Relaxed structures from a DFT study of the reaction N-H* + SiH(NMe2)3 → N-SiH(NMe2)2* + HNMe2 (first ligand exchange) on β-Si3N4(0001) with 6.0 NH2 and 6.0 NH per nm²

They can include metastable forms and reference structures, such as a clean host or a free molecule. Learned potentials proposed many of the starting structures, and made any amorphous part.

A slab (C4H57N71Si46), relaxed in r2SCAN+rVV10 with the first 60 atoms held:
178
Lattice="13.1581 0 0 -6.5791 11.3953 0 0 0 27.5" pbc="T T F"
H 10.907 0.976 6
H 6.859 1.361 6
H 1.971 1.461 6
H 4.328 4.775 6
H 0.28 5.159 6
H 8.55 5.26 6
H -2.251 8.573 6
H 6.859 8.958 6
H 1.971 9.058 6
H 4.546 1.866 6.36
H -0.657 2.727 6.36
H 9.269 3.005 6.359
H -2.033 5.664 6.36
H 5.922 6.525 6.36
H 2.689 6.803 6.359
H 4.546 9.463 6.36
H -0.657 10.323 6.36
H -3.89 10.602 6.359
N 8.772 0 7.197
Si 10.487 0.212 7.197
Si 7.731 1.379 7.197
Si 1.52 2.207 7.197
N -0.203 2.392 7.197
N 4.609 2.426 7.197
N 8.752 2.779 7.197
N 2.193 3.798 7.197
Si 3.908 4.011 7.197
Si 1.152 5.177 7.197
Si 8.099 6.006 7.197
N -1.97 6.225 7.197
N 6.376 6.191 7.197
N 2.173 6.577 7.197
N -4.386 7.597 7.197
Si -2.672 7.809 7.197
Si 7.731 8.975 7.197
Si 1.52 9.804 7.197
N -0.203 9.989 7.197
N 4.609 10.023 7.197
N -4.406 10.375 7.197
N 4.386 0 8.649
N 10.985 1.02 8.649
N 1.97 1.372 8.649
N 6.783 1.406 8.649
Si 5.059 1.591 8.649
Si -1.152 2.42 8.649
Si 9.251 3.586 8.649
N -2.193 3.799 8.649
N 4.406 4.818 8.649
N 0.203 5.205 8.649
N 8.549 5.171 8.649
Si -1.52 5.389 8.649
Si 5.427 6.218 8.649
Si 2.672 7.384 8.649
N 4.386 7.597 8.649
N -2.173 8.617 8.649
N 1.97 8.969 8.649
N 6.782 9.003 8.649
Si 5.059 9.188 8.649
Si -1.152 10.017 8.649
Si -3.908 11.183 8.649
Si 10.492 0.201 10.101
Si 7.739 1.389 10.101
Si 1.506 2.208 10.102
N -0.218 2.393 10.093
N 4.617 2.413 10.094
N 8.761 2.791 10.094
N 2.192 3.8 10.132
Si 3.914 3.998 10.101
Si 1.158 5.19 10.103
Si 8.085 6.006 10.102
N -1.962 6.211 10.095
N 6.36 6.191 10.095
N 2.18 6.593 10.096
N -4.387 7.597 10.131
Si -2.665 7.796 10.101
Si 7.738 8.987 10.102
Si 1.506 9.803 10.107
N -0.219 9.985 10.094
N 4.616 10.009 10.096
N -4.4 10.389 10.094
N 2.194 11.393 10.131
N 10.991 1.004 11.552
N 1.952 1.376 11.556
N 6.797 1.416 11.55
Si 5.079 1.583 11.553
Si -1.163 2.41 11.554
Si 9.243 3.6 11.557
N 10.963 3.798 11.649
N 4.41 4.802 11.555
N 0.216 5.223 11.559
N 8.529 5.174 11.556
Si -1.506 5.385 11.557
Si 5.416 6.207 11.555
Si 2.666 7.403 11.558
N -2.17 8.598 11.555
N 1.947 8.973 11.571
N 6.794 9.016 11.557
Si 5.075 9.186 11.557
Si -1.166 10.005 11.553
Si -3.913 11.198 11.555
N -2.195 11.394 11.644
N 4.385 7.599 11.654
N -0.152 2.431 12.932
N 4.567 2.448 12.932
N 8.743 2.728 12.938
N -2.022 6.249 12.938
N 6.42 6.219 12.938
N 2.186 6.519 12.944
N -0.164 10.023 12.935
N 4.562 10.058 12.937
N -4.406 10.321 12.937
Si 10.475 0.239 13.019
Si 7.716 1.364 13.022
Si 1.541 2.21 13.019
Si 3.904 4.016 13.014
Si 1.146 5.158 13.021
Si 8.114 6.005 13.02
Si -2.687 7.822 13.016
Si 7.722 8.96 13.02
Si 1.528 9.815 13.035
N 8.773 0.001 13.184
N 2.199 3.799 13.185
N 8.767 7.595 13.184
H 4.177 1.816 13.629
H 9.496 2.68 13.625
H -0.493 3.106 13.615
H -2.438 5.616 13.62
H 2.975 6.424 13.584
H 6.079 6.894 13.621
H 4.212 9.423 13.649
H -3.649 10.275 13.62
H -0.508 10.706 13.61
N 10.917 1.167 14.406
N 6.729 1.266 14.422
N 2.095 1.372 14.427
N 4.355 4.912 14.423
N 0.146 5.097 14.428
N 8.673 5.175 14.429
H 1.717 7.978 14.413
N -2.24 8.729 14.416
N 6.721 8.896 14.432
H 1.776 0.421 14.548
H 11.899 1.374 14.521
H 5.339 5.11 14.543
H -1.258 8.947 14.515
N 1.95 8.966 14.486
H 8.369 4.222 14.567
H -0.521 5.845 14.556
H 6.09 9.669 14.59
H 6.091 2.006 14.664
H 7.154 0.801 15.214
H 10.514 0.816 15.263
H 2.01 1.899 15.285
H 3.942 4.565 15.278
H 0.647 4.903 15.284
H 8.621 5.711 15.283
H -2.635 8.392 15.283
H 7.225 8.664 15.277
H 3.005 6.799 15.665
Si 2.305 9.556 16.05
H 3.589 10.319 16.048
H -0.387 9.354 16.448
H -0.894 11.044 16.59
C 2.994 6.944 16.743
N 1.192 10.702 16.705
C -0.178 10.297 16.956
H 4.04 6.897 17.088
N 2.35 8.188 17.101
H 2.464 6.093 17.194
H 9.226 0.692 17.302
H 7.579 1.335 17.259
C 8.181 0.447 17.497
H -0.366 10.144 18.029
C 2.329 8.392 18.535
H 8.072 0.264 18.577
H 1.836 9.332 18.782
H 1.778 7.583 19.03
H 3.341 8.414 18.97

A slab (C4H57N71Si46), relaxed in r2SCAN+rVV10 with the first 60 atoms held:
178
Lattice="13.1581 0 0 -6.5791 11.3953 0 0 0 27.5" pbc="T T F"
H 10.907 0.976 6
H 6.859 1.361 6
H 1.971 1.461 6
H 4.328 4.775 6
H 0.28 5.159 6
H 8.55 5.26 6
H -2.251 8.573 6
H 6.859 8.958 6
H 1.971 9.058 6
H 4.546 1.866 6.36
H -0.657 2.727 6.36
H 9.269 3.005 6.359
H -2.033 5.664 6.36
H 5.922 6.525 6.36
H 2.689 6.803 6.359
H 4.546 9.463 6.36
H -0.657 10.323 6.36
H -3.89 10.602 6.359
N 8.772 0 7.197
Si 10.487 0.212 7.197
Si 7.731 1.379 7.197
Si 1.52 2.207 7.197
N -0.203 2.392 7.197
N 4.609 2.426 7.197
N 8.752 2.779 7.197
N 2.193 3.798 7.197
Si 3.908 4.011 7.197
Si 1.152 5.177 7.197
Si 8.099 6.006 7.197
N -1.97 6.225 7.197
N 6.376 6.191 7.197
N 2.173 6.577 7.197
N -4.386 7.597 7.197
Si -2.672 7.809 7.197
Si 7.731 8.975 7.197
Si 1.52 9.804 7.197
N -0.203 9.989 7.197
N 4.609 10.023 7.197
N -4.406 10.375 7.197
N 4.386 0 8.649
N 10.985 1.02 8.649
N 1.97 1.372 8.649
N 6.783 1.406 8.649
Si 5.059 1.591 8.649
Si -1.152 2.42 8.649
Si 9.251 3.586 8.649
N -2.193 3.799 8.649
N 4.406 4.818 8.649
N 0.203 5.205 8.649
N 8.549 5.171 8.649
Si -1.52 5.389 8.649
Si 5.427 6.218 8.649
Si 2.672 7.384 8.649
N 4.386 7.597 8.649
N -2.173 8.617 8.649
N 1.97 8.969 8.649
N 6.782 9.003 8.649
Si 5.059 9.188 8.649
Si -1.152 10.017 8.649
Si -3.908 11.183 8.649
Si 10.492 0.201 10.1
Si 7.739 1.389 10.101
Si 1.506 2.208 10.101
N -0.218 2.394 10.093
N 4.617 2.412 10.094
N 8.76 2.792 10.094
N 2.192 3.8 10.133
Si 3.914 3.998 10.101
Si 1.158 5.19 10.103
Si 8.085 6.006 10.102
N -1.962 6.211 10.094
N 6.36 6.192 10.095
N 2.18 6.593 10.097
N -4.387 7.597 10.13
Si -2.666 7.797 10.101
Si 7.738 8.987 10.102
Si 1.506 9.803 10.107
N -0.218 9.985 10.094
N 4.616 10.009 10.095
N -4.4 10.389 10.094
N 2.194 11.393 10.131
N 10.99 1.005 11.551
N 1.953 1.376 11.555
N 6.797 1.416 11.552
Si 5.079 1.582 11.553
Si -1.163 2.411 11.554
Si 9.243 3.601 11.557
N 10.963 3.799 11.649
N 4.411 4.801 11.554
N 0.216 5.223 11.559
N 8.529 5.175 11.556
Si -1.506 5.386 11.557
Si 5.415 6.207 11.555
Si 2.667 7.403 11.558
N -2.17 8.598 11.555
N 1.948 8.973 11.57
N 6.793 9.016 11.556
Si 5.075 9.186 11.556
Si -1.164 10.004 11.554
Si -3.912 11.198 11.555
N -2.194 11.393 11.645
N 4.386 7.599 11.654
N -0.152 2.432 12.93
N 4.567 2.447 12.932
N 8.742 2.729 12.938
N 6.419 6.218 12.938
N -2.023 6.25 12.938
N 2.185 6.519 12.944
N -0.162 10.021 12.937
N 4.563 10.06 12.936
N -4.407 10.322 12.938
Si 10.475 0.241 13.018
Si 7.717 1.364 13.024
Si 1.54 2.21 13.018
Si 3.904 4.015 13.013
Si 1.146 5.158 13.02
Si 8.113 6.005 13.02
Si -2.689 7.822 13.015
Si 7.72 8.961 13.02
Si 1.531 9.815 13.035
N 8.774 0.002 13.184
N 2.199 3.799 13.184
N 8.765 7.595 13.184
H 4.178 1.816 13.63
H 9.496 2.681 13.624
H -0.493 3.107 13.614
H -2.439 5.617 13.62
H 2.969 6.425 13.589
H 6.077 6.892 13.622
H 4.212 9.426 13.647
H -3.652 10.277 13.621
H -0.505 10.706 13.611
N 10.919 1.169 14.404
N 6.73 1.266 14.425
N 2.09 1.375 14.429
N 4.357 4.909 14.421
N 0.146 5.098 14.429
N 8.672 5.176 14.429
H 1.733 7.979 14.42
N -2.244 8.733 14.414
N 6.718 8.899 14.432
H 1.77 0.424 14.549
H 11.9 1.379 14.518
H 5.341 5.101 14.548
H -1.264 8.956 14.51
N 1.965 8.968 14.484
H 8.369 4.223 14.569
H -0.52 5.848 14.553
H 6.092 9.676 14.587
H 6.092 2.006 14.666
H 7.157 0.806 15.22
H 10.516 0.82 15.263
H 1.992 1.906 15.283
H 3.933 4.575 15.276
H 0.651 4.915 15.286
H 8.62 5.713 15.284
H -2.639 8.399 15.282
H 7.22 8.666 15.278
H 3.383 6.98 15.641
Si 2.315 9.558 16.05
H 3.575 10.36 16.038
H -0.379 9.288 16.409
H -0.917 10.968 16.559
C 3.211 7.021 16.715
N 1.169 10.66 16.719
C -0.198 10.228 16.933
H 2.701 6.093 17.011
N 2.427 8.18 17.08
H 4.199 7.019 17.203
H 9.16 0.679 17.347
H 7.491 1.265 17.333
C 8.125 0.394 17.542
H -0.41 10.059 17.999
C 2.286 8.312 18.514
H 8.03 0.176 18.617
H 1.682 9.184 18.763
H 1.79 7.427 18.933
H 3.258 8.411 19.023

A slab (C4H57N71Si46), relaxed in r2SCAN+rVV10 with the first 60 atoms held:
178
Lattice="13.1581 0 0 -6.5791 11.3953 0 0 0 27.5" pbc="T T F"
H 10.907 0.976 6
H 6.859 1.361 6
H 1.971 1.461 6
H 4.328 4.775 6
H 0.28 5.159 6
H 8.55 5.26 6
H -2.251 8.573 6
H 6.859 8.958 6
H 1.971 9.058 6
H 4.546 1.866 6.36
H -0.657 2.727 6.36
H 9.268 3.005 6.359
H -2.033 5.664 6.36
H 5.922 6.525 6.36
H 2.69 6.803 6.359
H 4.546 9.463 6.36
H -0.657 10.323 6.36
H -3.89 10.602 6.359
N 8.772 0 7.197
Si 10.487 0.212 7.197
Si 7.731 1.378 7.197
Si 1.52 2.207 7.197
N -0.203 2.392 7.197
N 4.609 2.426 7.197
N 8.752 2.779 7.197
N 2.193 3.798 7.197
Si 3.908 4.011 7.197
Si 1.152 5.177 7.197
Si 8.099 6.006 7.197
N -1.97 6.225 7.197
N 6.376 6.19 7.197
N 2.173 6.577 7.197
N -4.386 7.597 7.197
Si -2.672 7.809 7.197
Si 7.731 8.975 7.197
Si 1.52 9.804 7.197
N -0.203 9.989 7.197
N 4.609 10.023 7.197
N -4.406 10.375 7.197
N 4.386 0 8.649
N 10.985 1.02 8.649
N 1.97 1.372 8.649
N 6.782 1.406 8.649
Si 5.059 1.591 8.649
Si -1.152 2.42 8.649
Si 9.251 3.586 8.649
N -2.193 3.798 8.649
N 4.406 4.818 8.649
N 0.203 5.205 8.649
N 8.549 5.171 8.649
Si -1.52 5.39 8.649
Si 5.427 6.218 8.649
Si 2.672 7.384 8.649
N 4.386 7.597 8.649
N -2.173 8.617 8.649
N 1.97 8.969 8.649
N 6.782 9.003 8.649
Si 5.059 9.188 8.649
Si -1.152 10.017 8.649
Si -3.908 11.183 8.649
Si 10.492 0.201 10.103
Si 7.738 1.389 10.101
Si 1.505 2.208 10.102
N -0.22 2.393 10.096
N 4.615 2.413 10.094
N 8.761 2.791 10.095
N 2.193 3.799 10.131
Si 3.914 3.998 10.101
Si 1.159 5.189 10.102
Si 8.086 6.007 10.102
N -1.961 6.212 10.096
N 6.36 6.189 10.095
N 2.183 6.59 10.095
N -4.387 7.597 10.13
Si -2.666 7.797 10.101
Si 7.738 8.988 10.101
Si 1.505 9.802 10.106
N -0.219 9.988 10.095
N 4.616 10.009 10.096
N -4.401 10.39 10.094
N 2.192 11.393 10.13
N 4.383 0.002 11.643
N 10.989 1.002 11.557
N 1.95 1.377 11.556
N 6.793 1.422 11.553
Si 5.075 1.586 11.554
Si -1.164 2.407 11.559
Si 9.247 3.602 11.557
N 4.412 4.799 11.557
N 0.218 5.222 11.559
N 8.534 5.176 11.556
Si -1.504 5.387 11.559
Si 5.419 6.204 11.557
Si 2.67 7.399 11.555
N -2.17 8.601 11.553
N 1.946 8.967 11.566
N 6.795 9.017 11.556
Si 5.075 9.184 11.557
Si -1.167 10.008 11.554
Si -3.913 11.201 11.554
N -2.192 3.8 11.651
N 4.388 7.596 11.653
N -0.159 2.416 12.941
N 4.567 2.448 12.939
N 8.749 2.728 12.937
N 6.425 6.217 12.939
N -2.01 6.257 12.94
N 2.198 6.509 12.943
N -0.167 10.024 12.934
N 4.558 10.052 12.937
N -4.405 10.325 12.936
Si 10.468 0.23 13.021
Si 7.718 1.365 13.018
Si 1.535 2.205 13.022
Si 3.9 4.015 13.016
Si 1.145 5.155 13.02
Si 8.121 6.008 13.019
Si -2.678 7.829 13.019
Si 7.728 8.961 13.015
Si 1.524 9.814 13.028
N 8.766 0.002 13.167
N 2.194 3.794 13.184
N -4.384 7.599 13.18
H 4.161 1.814 13.626
H 9.501 2.685 13.625
H -0.505 3.082 13.631
H -2.42 5.626 13.628
H 2.99 6.391 13.578
H 6.088 6.898 13.618
H 4.166 9.422 13.633
H -3.646 10.282 13.616
H -0.522 10.677 13.632
H 1.894 7.935 14.261
N 10.898 1.12 14.437
N 6.731 1.292 14.433
N 2.098 1.375 14.43
N 4.335 4.928 14.419
N 0.148 5.097 14.43
N 8.683 5.179 14.428
N -2.254 8.735 14.427
N 1.997 8.939 14.44
N 6.728 8.893 14.423
H 1.785 0.424 14.565
H 11.875 1.315 14.598
H 6.082 2.046 14.6
H 8.371 4.23 14.57
H 5.314 5.135 14.558
H -0.507 5.853 14.569
H -1.278 8.906 14.629
H 6.076 9.651 14.573
H 10.432 0.806 15.278
H 7.242 1.039 15.268
H 2.034 1.91 15.284
H 3.893 4.624 15.275
H 0.649 4.883 15.281
H 8.635 5.719 15.281
H -2.752 8.447 15.258
H 7.216 8.656 15.275
H 4.177 7.921 15.399
Si 1.794 9.378 16.081
H 1.995 10.855 16.188
C 4.161 7.926 16.487
H -1.184 7.584 16.708
H 4.344 6.898 16.827
H 0.502 7.063 16.843
H 5.004 8.541 16.84
N 0.25 9.139 16.806
H -1.605 10.159 16.757
N 2.893 8.411 16.987
H -0.187 11.173 17.027
C -0.215 7.818 17.169
C -0.625 10.2 17.251
H -0.337 7.719 18.258
H -0.796 10.146 18.337
C 2.837 8.397 18.434
H 2.939 7.373 18.819
H 1.885 8.796 18.783
H 3.644 8.996 18.881

A slab (C4H57N71Si46), relaxed in r2SCAN+rVV10 with the first 60 atoms held:
178
Lattice="13.1581 0 0 -6.5791 11.3953 0 0 0 27.5" pbc="T T F"
H 10.907 0.976 6
H 6.859 1.361 6
H 1.971 1.461 6
H 4.328 4.775 6
H 0.28 5.159 6
H 8.55 5.26 6
H -2.251 8.573 6
H 6.859 8.958 6
H 1.971 9.058 6
H 4.546 1.866 6.36
H -0.657 2.727 6.36
H 9.269 3.005 6.359
H -2.033 5.664 6.36
H 5.922 6.525 6.36
H 2.689 6.803 6.359
H 4.546 9.463 6.36
H -0.657 10.323 6.36
H -3.89 10.602 6.359
N 8.772 0 7.197
Si 10.487 0.212 7.197
Si 7.731 1.379 7.197
Si 1.52 2.207 7.197
N -0.203 2.392 7.197
N 4.609 2.426 7.197
N 8.752 2.779 7.197
N 2.193 3.798 7.197
Si 3.908 4.011 7.197
Si 1.152 5.177 7.197
Si 8.099 6.006 7.197
N -1.97 6.225 7.197
N 6.376 6.191 7.197
N 2.173 6.577 7.197
N -4.386 7.597 7.197
Si -2.672 7.809 7.197
Si 7.731 8.975 7.197
Si 1.52 9.804 7.197
N -0.203 9.989 7.197
N 4.609 10.023 7.197
N -4.406 10.375 7.197
N 4.386 0 8.649
N 10.985 1.02 8.649
N 1.97 1.372 8.649
N 6.783 1.406 8.649
Si 5.059 1.591 8.649
Si -1.152 2.42 8.649
Si 9.251 3.586 8.649
N -2.193 3.799 8.649
N 4.406 4.818 8.649
N 0.203 5.205 8.649
N 8.549 5.171 8.649
Si -1.52 5.389 8.649
Si 5.427 6.218 8.649
Si 2.672 7.384 8.649
N 4.386 7.597 8.649
N -2.173 8.617 8.649
N 1.97 8.969 8.649
N 6.782 9.003 8.649
Si 5.059 9.188 8.649
Si -1.152 10.017 8.649
Si -3.908 11.183 8.649
Si 10.492 0.201 10.1
Si 7.739 1.389 10.101
Si 1.506 2.208 10.101
N -0.218 2.394 10.093
N 4.617 2.412 10.094
N 8.76 2.792 10.094
N 2.193 3.8 10.132
Si 3.914 3.998 10.1
Si 1.159 5.19 10.103
Si 8.085 6.006 10.102
N -1.962 6.211 10.095
N 6.36 6.192 10.095
N 2.181 6.593 10.097
N -4.387 7.597 10.13
Si -2.666 7.797 10.101
Si 7.738 8.987 10.102
Si 1.506 9.803 10.106
N -0.219 9.985 10.094
N 4.616 10.009 10.096
N -4.4 10.389 10.094
N 2.194 11.393 10.13
N 10.991 1.005 11.551
N 1.953 1.377 11.555
N 6.797 1.416 11.551
Si 5.079 1.582 11.553
Si -1.163 2.412 11.553
Si 9.243 3.601 11.557
N 10.963 3.799 11.649
N 4.411 4.801 11.554
N 0.216 5.223 11.559
N 8.53 5.175 11.556
Si -1.506 5.386 11.557
Si 5.416 6.207 11.556
Si 2.666 7.403 11.559
N -2.17 8.598 11.555
N 1.948 8.973 11.57
N 6.793 9.015 11.556
Si 5.074 9.186 11.557
Si -1.164 10.004 11.554
Si -3.913 11.198 11.556
N -2.194 11.392 11.645
N 4.385 7.599 11.657
N -0.151 2.433 12.93
N 4.567 2.447 12.932
N 8.741 2.73 12.938
N 6.42 6.217 12.938
N -2.021 6.251 12.938
N 2.184 6.519 12.945
N -0.162 10.021 12.936
N 4.563 10.061 12.937
N -4.409 10.322 12.938
Si 10.475 0.242 13.018
Si 7.716 1.364 13.023
Si 1.541 2.21 13.018
Si 3.905 4.015 13.013
Si 1.146 5.158 13.02
Si 8.114 6.005 13.02
Si -2.689 7.823 13.015
Si 7.72 8.96 13.02
Si 1.531 9.816 13.034
N 8.774 0.003 13.182
N 2.199 3.799 13.184
N 8.766 7.596 13.184
H 4.181 1.816 13.631
H 9.495 2.682 13.624
H -0.493 3.108 13.613
H -2.434 5.618 13.622
H 2.969 6.424 13.59
H 6.078 6.89 13.623
H 4.21 9.427 13.648
H -3.653 10.278 13.621
H -0.505 10.705 13.611
N 10.918 1.174 14.402
N 6.73 1.264 14.425
N 2.09 1.375 14.428
N 4.36 4.908 14.421
N 0.146 5.094 14.429
N 8.674 5.176 14.429
H 1.734 7.982 14.421
N -2.245 8.735 14.414
N 6.719 8.895 14.432
H 11.9 1.384 14.513
H 5.345 5.098 14.546
H -1.265 8.957 14.514
N 1.966 8.971 14.483
H 1.771 0.425 14.552
H 8.37 4.224 14.571
H -0.516 5.846 14.559
H 6.091 9.671 14.591
H 6.095 2.007 14.667
H 7.158 0.806 15.22
H 10.519 0.823 15.262
H 2.002 1.907 15.283
H 3.936 4.574 15.275
H 0.649 4.898 15.283
H 8.624 5.715 15.283
H -2.644 8.405 15.282
H 7.222 8.659 15.276
H 3.406 7.008 15.606
Si 2.324 9.563 16.046
H 3.574 10.377 16.027
H -0.365 9.268 16.42
H -0.918 10.945 16.561
C 3.219 7.017 16.678
N 1.172 10.653 16.724
H 2.684 6.09 16.933
C -0.193 10.212 16.939
N 2.456 8.182 17.068
H 4.198 6.977 17.18
H 7.485 1.261 17.332
H 9.155 0.678 17.358
C 8.12 0.39 17.547
H -0.403 10.046 18.006
C 2.316 8.295 18.504
H 8.019 0.174 18.622
H 1.726 9.174 18.764
H 1.806 7.414 18.913
H 3.289 8.374 19.014
